Relaxed surfaces of Th2GaAs (P4/mmm)

Miller indices refer to the conventional cell with roughly a = 4.3 Å, c = 6.1 Å. A slab's termination, or an adsorbate's site, needn't be the most stable one. Unless it was free, the lattice is the bulk crystal's, which may come from another functional.

A (001) slab with N added as an adsorbate (4 As, 4 Ga, 1 N and 8 Th atoms), relaxed in RPBE with the first 8 atoms held:
17
Lattice="4.3064 4.3064 0 -4.3064 4.3064 0 0 0 24.7808" pbc="T T F"
As 0 0 6.421
As 0 4.306 6.421
Th -2.153 2.153 6.694
Th 2.153 2.153 6.694
Th 0 0 9.614
Ga -2.153 2.153 9.614
Ga 2.153 2.153 9.614
Th 0 4.306 9.614
As 0.004 0.018 12.642
As 0.004 4.288 12.642
Th -2.143 6.46 12.632
Th 2.151 6.46 12.668
Th 0.015 0.273 15.661
Th 0.015 4.033 15.661
Ga -1.774 6.46 15.66
Ga 1.862 6.46 16.041
N -0.52 2.153 16.641

A (001) slab with N added as an adsorbate (4 As, 4 Ga, 1 N and 8 Th atoms), relaxed in RPBE with the first 8 atoms held:
17
Lattice="4.3064 4.3064 0 -4.3064 4.3064 0 0 0 24.7808" pbc="T T F"
As 0 0 6.421
As 0 4.306 6.421
Th -2.153 2.153 6.694
Th 2.153 2.153 6.694
Th 0 0 9.614
Ga -2.153 2.153 9.614
Ga 2.153 2.153 9.614
Th 0 4.306 9.614
As 0 0.02 12.635
As 0 4.286 12.635
Th -2.137 6.46 12.639
Th 2.137 6.46 12.639
Th 0 4.341 15.589
Th 0 8.578 15.589
Ga -2.136 2.153 16.12
Ga 2.136 2.153 16.12
N 0 2.153 16.175

A (001) slab (4 As, 4 Ga and 8 Th atoms), relaxed in RPBE with the first 8 atoms held:
16
Lattice="4.3064 4.3064 0 -4.3064 4.3064 0 0 0 24.7808" pbc="T T F"
As 0 0 6.421
As 0 4.306 6.421
Th -2.153 2.153 6.694
Th 2.153 2.153 6.694
Th 0 0 9.614
Ga -2.153 2.153 9.614
Ga 2.153 2.153 9.614
Th 0 4.306 9.614
As -0.002 0.003 12.619
As -0.002 4.303 12.619
Th -2.152 6.46 12.679
Th 2.149 6.46 12.682
Th 0.004 0.046 15.551
Th 0.004 4.26 15.551
Ga -2.102 6.46 15.802
Ga 2.11 6.46 15.805
